Relaxed structures from a DFT study of P on Ga's site in GaAs (F-43m)

They can include metastable forms, forms that only their symmetry keeps from distorting, and reference structures, such as a clean host or a free molecule. Many lattices were held, and may come from another functional. Learned potentials proposed many of the starting structures, and made any amorphous part.

A supercell with the defect (108 As, 107 Ga and 1 P atoms), relaxed in r2SCAN:
216
Lattice="0 0 -17.0037 17.0042 0 0 0 -17.0043 0" pbc="T T T"
Ga 0.011 -5.68 -16.993
Ga 5.688 -5.688 -16.995
Ga 2.879 -2.879 -17.001
Ga 5.68 -0.011 -16.993
P 0.766 -0.767 -16.238
As 1.43 -15.611 -15.574
As 7.089 -15.586 -15.587
As 12.762 -15.553 -15.628
As 4.222 -12.783 -15.592
As 9.919 -12.751 -15.591
As 15.553 -12.762 -15.628
As 1.415 -9.92 -15.589
As 7.08 -9.926 -15.59
As 12.751 -9.919 -15.591
As 4.255 -7.092 -15.585
As 9.926 -7.08 -15.59
As 15.586 -7.089 -15.587
As 1.424 -4.264 -15.58
As 7.092 -4.255 -15.585
As 12.783 -4.222 -15.592
As 4.264 -1.424 -15.58
As 9.92 -1.415 -15.589
As 15.61 -1.43 -15.574
Ga 14.166 -16.934 -14.19
Ga 5.67 -14.174 -14.17
Ga 11.342 -14.17 -14.182
Ga 16.934 -14.166 -14.19
Ga 2.827 -11.342 -14.177
Ga 8.503 -11.337 -14.173
Ga 14.17 -11.342 -14.182
Ga 0 -8.507 -14.169
Ga 5.67 -8.51 -14.168
Ga 11.337 -8.503 -14.173
Ga 2.84 -5.681 -14.164
Ga 8.51 -5.67 -14.168
Ga 14.174 -5.67 -14.17
Ga 5.681 -2.84 -14.164
Ga 11.342 -2.827 -14.177
Ga 8.506 0 -14.169
Ga 0.002 -2.879 -14.125
Ga 2.879 -0.002 -14.125
As 9.926 -15.586 -12.758
As 1.411 -12.783 -12.782
As 7.086 -12.753 -12.756
As 12.752 -12.752 -12.757
As 4.249 -9.929 -12.755
As 9.918 -9.918 -12.756
As 15.586 -9.926 -12.758
As 7.086 -7.086 -12.754
As 12.753 -7.086 -12.756
As 4.253 -4.253 -12.751
As 9.929 -4.249 -12.755
As 12.783 -1.411 -12.782
As 4.283 -15.582 -12.721
As 15.587 -15.587 -12.735
As 1.419 -7.092 -12.749
As 15.582 -4.283 -12.721
As 1.424 -1.424 -12.74
As 7.092 -1.419 -12.749
Ga 2.834 -14.174 -11.334
Ga 8.505 -14.173 -11.34
Ga 14.161 -14.161 -11.329
Ga 0 -11.351 -11.349
Ga 5.668 -11.341 -11.335
Ga 11.335 -11.335 -11.34
Ga 2.836 -8.51 -11.334
Ga 8.503 -8.503 -11.337
Ga 14.173 -8.505 -11.34
Ga 0.008 -5.688 -11.316
Ga 5.67 -5.67 -11.334
Ga 11.341 -5.669 -11.335
Ga 2.84 -2.84 -11.323
Ga 8.51 -2.836 -11.334
Ga 14.174 -2.834 -11.334
Ga 0.011 -0.011 -11.324
Ga 5.688 -0.008 -11.316
Ga 11.351 0 -11.349
As 1.417 -15.586 -9.915
As 7.093 -15.586 -9.911
As 12.752 -15.587 -9.919
As 4.247 -12.753 -9.918
As 9.917 -12.752 -9.923
As 15.587 -12.753 -9.919
As 1.414 -9.926 -9.924
As 7.083 -9.919 -9.921
As 12.751 -9.917 -9.923
As 4.25 -7.086 -9.918
As 9.919 -7.083 -9.921
As 15.586 -7.093 -9.911
As 1.419 -4.255 -9.912
As 7.086 -4.25 -9.918
As 12.753 -4.248 -9.918
As 4.255 -1.419 -9.912
As 9.926 -1.414 -9.924
As 15.586 -1.417 -9.915
Ga 14.172 -17 -8.497
Ga 5.664 -14.173 -8.499
Ga 11.331 -14.168 -8.505
Ga 17 -14.172 -8.497
Ga 2.831 -11.337 -8.501
Ga 8.5 -11.335 -8.504
Ga 14.168 -11.331 -8.505
Ga -0.001 -8.508 -8.496
Ga 5.667 -8.503 -8.501
Ga 11.335 -8.5 -8.504
Ga 2.836 -5.67 -8.494
Ga 8.503 -5.667 -8.502
Ga 14.173 -5.664 -8.499
Ga 0 -2.835 -8.498
Ga 5.67 -2.836 -8.494
Ga 11.337 -2.831 -8.501
Ga 2.835 -0.001 -8.498
Ga 8.508 0.001 -8.496
As 4.246 -15.586 -7.078
As 9.92 -15.586 -7.084
As 15.584 -15.585 -7.08
As 1.413 -12.751 -7.085
As 7.081 -12.752 -7.088
As 12.748 -12.748 -7.093
As 4.248 -9.918 -7.086
As 9.916 -9.916 -7.088
As 15.586 -9.92 -7.084
As 1.414 -7.08 -7.078
As 7.083 -7.083 -7.085
As 12.751 -7.081 -7.087
As 4.249 -4.249 -7.075
As 9.918 -4.248 -7.086
As 15.586 -4.246 -7.079
As 1.415 -1.415 -7.084
As 7.08 -1.414 -7.078
As 12.751 -1.413 -7.085
Ga 11.341 -16.997 -5.663
Ga 2.822 -14.17 -5.662
Ga 8.499 -14.168 -5.673
Ga 14.159 -14.159 -5.668
Ga 5.664 -11.335 -5.669
Ga 11.332 -11.332 -5.672
Ga 16.997 -11.341 -5.663
Ga 2.831 -8.503 -5.667
Ga 8.5 -8.5 -5.669
Ga 14.168 -8.499 -5.673
Ga 0 -5.655 -5.653
Ga 5.669 -5.669 -5.663
Ga 11.335 -5.664 -5.669
Ga 2.827 -2.827 -5.662
Ga 8.503 -2.831 -5.667
Ga 14.17 -2.822 -5.662
Ga 0.001 -0.001 -5.66
Ga 5.655 0 -5.653
As 7.085 -15.587 -4.252
As 12.75 -15.578 -4.254
As 4.247 -12.752 -4.253
As 15.578 -12.75 -4.254
As 9.911 -12.748 -4.256
As 1.413 -9.919 -4.253
As 7.081 -9.917 -4.253
As 12.748 -9.911 -4.256
As 4.248 -7.086 -4.251
As 9.917 -7.081 -4.253
As 15.587 -7.085 -4.252
As 7.086 -4.248 -4.251
As 12.752 -4.247 -4.253
As 9.919 -1.413 -4.253
As 1.376 -15.553 -4.242
As 1.411 -4.222 -4.221
As 4.222 -1.411 -4.221
As 15.553 -1.376 -4.242
Ga 8.507 -17 -2.832
Ga 2.814 -16.934 -2.838
Ga 14.222 -16.884 -2.782
Ga 5.675 -14.161 -2.843
Ga 11.335 -14.159 -2.845
Ga 16.884 -14.222 -2.782
Ga 2.822 -11.342 -2.835
Ga 8.499 -11.331 -2.836
Ga 14.159 -11.336 -2.845
Ga 5.664 -8.505 -2.831
Ga 11.331 -8.499 -2.836
Ga 17 -8.507 -2.832
Ga 2.834 -5.67 -2.831
Ga 8.505 -5.664 -2.831
Ga 14.161 -5.675 -2.843
Ga 5.67 -2.834 -2.831
Ga 11.342 -2.822 -2.835
Ga 16.934 -2.814 -2.838
As 1.376 -12.762 -1.452
As 12.762 -1.376 -1.452
As 4.269 -15.587 -1.418
As 9.924 -15.585 -1.42
As 7.085 -12.753 -1.417
As 12.75 -12.75 -1.426
As 4.246 -9.926 -1.418
As 9.92 -9.92 -1.418
As 15.585 -9.924 -1.42
As 1.417 -7.089 -1.418
As 7.093 -7.093 -1.418
As 12.752 -7.085 -1.417
As 4.283 -4.283 -1.422
As 15.587 -4.269 -1.418
As 9.926 -4.246 -1.418
As 1.43 -1.43 -1.394
As 7.089 -1.417 -1.418
As 15.722 -15.722 -1.283
Ga 2.814 -14.166 -0.07
Ga 14.222 -14.222 -0.121
Ga 14.166 -2.814 -0.07
Ga 8.507 -14.172 -0.004
Ga 5.655 -11.351 0
Ga 0.001 -11.344 0.001
Ga 11.341 -11.341 -0.007
Ga 2.835 -8.507 0.001
Ga 8.508 -8.508 -0.001
Ga 14.172 -8.507 -0.004
Ga 11.351 -5.654 0
Ga 8.506 -2.835 0
Ga 11.344 -0.001 0.001
